Relaxed structures: R-3m LiCoO2(0001) on Pca21 HfO2(210)

8 cells of LiCoO2(0001) on 1 of HfO2(210), with [1-100] along [001]; the film is strained by +3.8% and +0.9% in the plane and −1.5% along its normal. The learned potential PET-MAD placed the film on the substrate, for up to three pairs of terminations. DFT then relaxed up to 6 Å on each side of the interface, with the rest of the substrate held and the rest of the film rigid, and the same atoms of each slab alone.

The interface (32 Co, 32 Hf, 32 Li and 128 O atoms), relaxed in r2SCAN+rVV10:
224
Lattice="5.0371 0 0 0 11.3077 0 0 0 50.4" pbc="T T F"
O 1.145 0.818 6.916
O 0.89 6.325 6.917
Hf 0.137 10.591 7.586
Hf 2.059 5.002 7.743
O 1.354 8.991 7.7
O 0.923 3.382 7.883
O 3.919 8.879 7.856
O 3.427 3.358 7.962
O 3.421 0.025 8.273
Hf 2.258 1.742 8.306
Hf 0.121 7.396 8.426
O 3.447 6.15 8.63
Hf 2.619 9.496 9.292
O 0.978 5.498 9.436
O 0.901 10.839 9.395
Hf 4.829 3.634 9.579
O 1.148 2.039 10.006
O 1.318 8.009 10.129
O 3.681 1.97 10.205
O 3.848 7.971 10.317
O 3.191 4.414 10.624
Hf 2.591 6.344 10.654
O 3.268 10.613 10.929
Hf 4.982 0.486 10.977
O 0.644 3.852 11.643
Hf 2.443 2.752 11.712
Hf 0.015 8.207 11.996
O 0.719 10.094 12.004
O 1.261 6.49 12.312
O 1.261 1.196 12.499
O 3.779 6.416 12.453
O 3.779 1.123 12.64
O 3.213 8.821 12.92
Hf 2.522 10.729 12.945
Hf 0.003 4.918 13.247
O 3.213 3.809 13.254
Hf 2.522 7.142 14.021
O 0.694 8.252 14.014
Hf 0.003 1.331 14.324
O 0.694 3.239 14.348
O 1.261 10.938 14.628
O 1.261 5.644 14.815
O 3.779 10.864 14.769
O 3.779 5.571 14.957
O 3.213 1.961 15.236
Hf 2.522 3.869 15.261
O 3.213 8.257 15.57
Hf 0.003 9.366 15.563
Hf 2.522 0.283 16.337
O 0.694 1.392 16.33
Hf 0.003 5.779 16.64
O 0.694 7.687 16.664
O 1.261 4.078 16.944
O 3.779 4.004 17.085
O 1.261 10.092 17.131
O 3.779 10.018 17.273
O 3.213 6.409 17.552
Hf 2.522 8.317 17.577
O 3.213 1.397 17.886
Hf 0.003 2.506 17.88
O 0.694 5.839 18.646
Hf 2.522 4.73 18.653
O 0.694 0.827 18.98
Hf 0.003 10.227 18.956
O 1.261 8.525 19.26
O 1.261 3.232 19.448
O 3.779 8.452 19.401
O 3.771 3.129 19.556
Hf 2.498 1.431 19.925
O 3.209 10.851 19.851
O 3.219 5.779 20.229
Hf 5 6.913 20.202
Hf 2.506 9.178 20.979
O 0.747 10.352 20.985
Hf 4.992 3.377 21.154
O 0.696 5.216 21.447
O 3.849 1.552 21.674
O 1.298 1.887 21.676
O 1.212 7.67 21.714
O 3.702 7.542 21.895
O 3.298 3.986 22.131
Hf 2.474 5.827 22.418
O 3.302 10.233 22.514
Hf 0.067 0.118 22.603
Hf 2.748 2.327 23.349
Hf 4.953 7.86 23.452
O 0.815 9.698 23.721
O 1.388 0.884 24.011
O 3.853 6.011 24.037
O 1.56 3.862 24.086
O 1.266 6.493 24.087
O 3.86 0.653 24.213
O 3.438 8.645 24.548
Hf 2.548 10.467 24.543
O 4.088 3.21 24.601
Hf 0.133 4.828 25.076
Li 2.654 7.027 25.23
Li 0.004 1.588 25.343
Li 2.638 3.435 25.732
Li 4.151 8.886 26.119
O 3.132 10.38 26.725
O 0.671 0.524 26.878
O 3.185 1.951 26.935
O 0.726 3.386 26.883
O 3.265 4.73 26.929
O 0.675 6.056 26.873
O 0.705 8.937 26.896
O 3.215 7.512 26.965
Co 2.333 0.516 27.813
Co 4.89 10.409 27.817
Co 4.864 1.914 27.865
Co 2.374 3.321 27.948
Co 4.887 4.718 27.948
Co 2.377 6.121 27.898
Co 4.886 7.527 27.893
Co 2.333 8.956 27.852
O 4.021 0.489 28.817
O 4.032 8.98 28.832
O 1.482 10.391 28.814
O 1.51 1.888 28.87
O 4.036 3.306 28.925
O 1.516 4.738 28.926
O 4.024 6.135 28.911
O 1.52 7.548 28.872
Li 0.691 0.49 30.142
Li 0.678 8.978 30.145
Li 3.221 10.388 30.137
Li 3.21 1.888 30.16
Li 0.682 3.311 30.182
Li 3.204 4.726 30.192
Li 0.707 6.136 30.188
Li 3.207 7.561 30.163
O 2.391 0.486 31.453
O 4.91 1.899 31.453
O 2.391 3.313 31.453
O 4.91 4.726 31.453
O 2.391 6.14 31.453
O 4.91 7.553 31.453
O 2.391 8.967 31.453
O 4.91 10.38 31.453
Co 4.061 0.486 32.447
Co 1.542 1.899 32.447
Co 4.061 3.313 32.447
Co 1.542 4.726 32.447
Co 4.061 6.14 32.447
Co 1.542 7.553 32.447
Co 4.061 8.966 32.447
Co 1.542 10.38 32.447
O 0.694 0.485 33.442
O 3.212 1.899 33.442
O 0.694 3.312 33.442
O 3.212 4.726 33.442
O 0.694 6.139 33.442
O 3.212 7.553 33.442
O 0.694 8.966 33.442
O 3.212 10.38 33.442
Li 2.382 0.486 34.723
Li 4.9 1.899 34.723
Li 2.382 3.313 34.723
Li 4.9 4.726 34.723
Li 2.382 6.14 34.723
Li 4.9 7.553 34.723
Li 2.382 8.967 34.723
Li 4.9 10.38 34.723
O 4.07 0.486 36.004
O 1.551 1.899 36.004
O 4.07 3.313 36.004
O 1.551 4.726 36.004
O 4.07 6.14 36.004
O 1.551 7.553 36.004
O 4.07 8.967 36.004
O 1.551 10.38 36.004
Co 0.703 0.486 36.998
Co 3.221 1.899 36.998
Co 0.703 3.313 36.998
Co 3.221 4.726 36.998
Co 0.703 6.14 36.998
Co 3.221 7.553 36.998
Co 0.703 8.966 36.998
Co 3.221 10.38 36.998
O 2.373 0.485 37.993
O 4.891 1.899 37.993
O 2.373 3.312 37.993
O 4.891 4.726 37.993
O 2.373 6.139 37.993
O 4.891 7.553 37.993
O 2.373 8.966 37.993
O 4.891 10.38 37.993
Li 4.07 0.486 39.301
Li 1.55 1.9 39.289
Li 4.07 3.313 39.301
Li 1.55 4.727 39.289
Li 4.07 6.14 39.301
Li 1.55 7.554 39.289
Li 4.07 8.966 39.301
Li 1.55 10.381 39.289
O 0.718 0.487 40.601
O 3.278 1.901 40.585
O 0.718 3.314 40.601
O 3.278 4.727 40.585
O 0.718 6.141 40.601
O 3.278 7.554 40.585
O 0.718 8.967 40.601
O 3.278 10.381 40.585
Co 2.397 0.487 41.553
Co 4.939 1.899 41.612
Co 2.397 3.313 41.553
Co 4.939 4.726 41.612
Co 2.397 6.141 41.553
Co 4.939 7.553 41.612
Co 2.397 8.967 41.553
Co 4.939 10.38 41.612
O 1.586 1.901 42.537
O 1.586 4.728 42.537
O 1.586 7.555 42.537
O 1.586 10.382 42.537
O 4.043 0.485 42.599
O 4.043 3.312 42.599
O 4.043 6.139 42.599
O 4.043 8.966 42.599
Li 3.191 1.9 43.462
Li 3.191 4.727 43.462
Li 3.191 7.554 43.462
Li 3.191 10.381 43.462

The strained slab of R-3m LiCoO2(0001) alone (32 Co, 32 Li and 64 O atoms), relaxed in r2SCAN+rVV10:
128
Lattice="5.0371 0 0 0 11.3077 0 0 0 30.72" pbc="T T F"
Li 4.081 0.484 6.626
Li 4.081 3.311 6.626
Li 4.081 6.137 6.626
Li 4.081 8.964 6.626
O 0.66 0.483 7.547
O 3.24 1.897 7.492
O 0.66 3.31 7.547
O 3.24 4.724 7.492
O 0.66 6.137 7.547
O 3.24 7.551 7.492
O 0.66 8.964 7.547
O 3.24 10.378 7.492
Co 2.343 0.484 8.486
Co 4.888 1.897 8.535
Co 2.343 3.311 8.486
Co 4.888 4.724 8.535
Co 2.343 6.137 8.486
Co 4.888 7.551 8.535
Co 2.343 8.964 8.486
Co 4.888 10.378 8.535
O 4.008 0.483 9.515
O 1.526 1.897 9.496
O 4.008 3.31 9.515
O 1.526 4.724 9.496
O 4.008 6.137 9.515
O 1.526 7.551 9.496
O 4.008 8.964 9.515
O 1.526 10.378 9.496
Li 0.686 0.484 10.806
Li 3.207 1.897 10.79
Li 0.686 3.311 10.806
Li 3.207 4.724 10.79
Li 0.686 6.138 10.806
Li 3.207 7.551 10.79
Li 0.686 8.965 10.806
Li 3.207 10.378 10.79
O 2.389 0.483 12.09
O 4.907 1.897 12.09
O 2.389 3.31 12.09
O 4.907 4.723 12.09
O 2.389 6.137 12.09
O 4.907 7.55 12.09
O 2.389 8.964 12.09
O 4.907 10.377 12.09
Co 4.059 0.483 13.084
Co 1.54 1.896 13.084
Co 4.059 3.31 13.084
Co 1.54 4.723 13.084
Co 4.059 6.137 13.084
Co 1.54 7.55 13.084
Co 4.059 8.963 13.084
Co 1.54 10.377 13.084
O 0.692 0.482 14.079
O 3.21 1.896 14.079
O 0.692 3.309 14.079
O 3.21 4.723 14.079
O 0.692 6.136 14.079
O 3.21 7.55 14.079
O 0.692 8.963 14.079
O 3.21 10.377 14.079
Li 2.379 0.483 15.36
Li 4.898 1.896 15.36
Li 2.379 3.31 15.36
Li 4.898 4.723 15.36
Li 2.379 6.137 15.36
Li 4.898 7.55 15.36
Li 2.379 8.964 15.36
Li 4.898 10.377 15.36
O 4.068 0.483 16.641
O 1.549 1.897 16.641
O 4.068 3.31 16.641
O 1.549 4.723 16.641
O 4.068 6.137 16.641
O 1.549 7.55 16.641
O 4.068 8.964 16.641
O 1.549 10.377 16.641
Co 0.701 0.483 17.636
Co 3.219 1.896 17.636
Co 0.701 3.31 17.636
Co 3.219 4.723 17.636
Co 0.701 6.137 17.636
Co 3.219 7.55 17.636
Co 0.701 8.963 17.636
Co 3.219 10.377 17.636
O 2.37 0.482 18.63
O 4.889 1.896 18.63
O 2.37 3.309 18.63
O 4.889 4.723 18.63
O 2.37 6.136 18.63
O 4.889 7.55 18.63
O 2.37 8.963 18.63
O 4.889 10.377 18.63
Li 4.067 0.483 19.938
Li 1.548 1.897 19.927
Li 4.067 3.31 19.938
Li 1.548 4.724 19.927
Li 4.067 6.137 19.938
Li 1.548 7.551 19.927
Li 4.067 8.963 19.938
Li 1.548 10.378 19.927
O 0.715 0.484 21.238
O 3.276 1.898 21.222
O 0.715 3.311 21.238
O 3.276 4.724 21.222
O 0.715 6.138 21.238
O 3.276 7.551 21.222
O 0.715 8.964 21.238
O 3.276 10.378 21.222
Co 2.395 0.484 22.19
Co 4.937 1.896 22.249
Co 2.395 3.311 22.19
Co 4.937 4.723 22.249
Co 2.395 6.137 22.19
Co 4.937 7.55 22.249
Co 2.395 8.964 22.19
Co 4.937 10.377 22.249
O 4.04 0.482 23.236
O 1.583 1.898 23.174
O 4.04 3.309 23.236
O 1.583 4.725 23.174
O 4.04 6.136 23.236
O 1.583 7.552 23.174
O 4.04 8.963 23.236
O 1.583 10.379 23.174
Li 3.189 1.897 24.099
Li 3.189 4.724 24.099
Li 3.189 7.551 24.099
Li 3.189 10.378 24.099
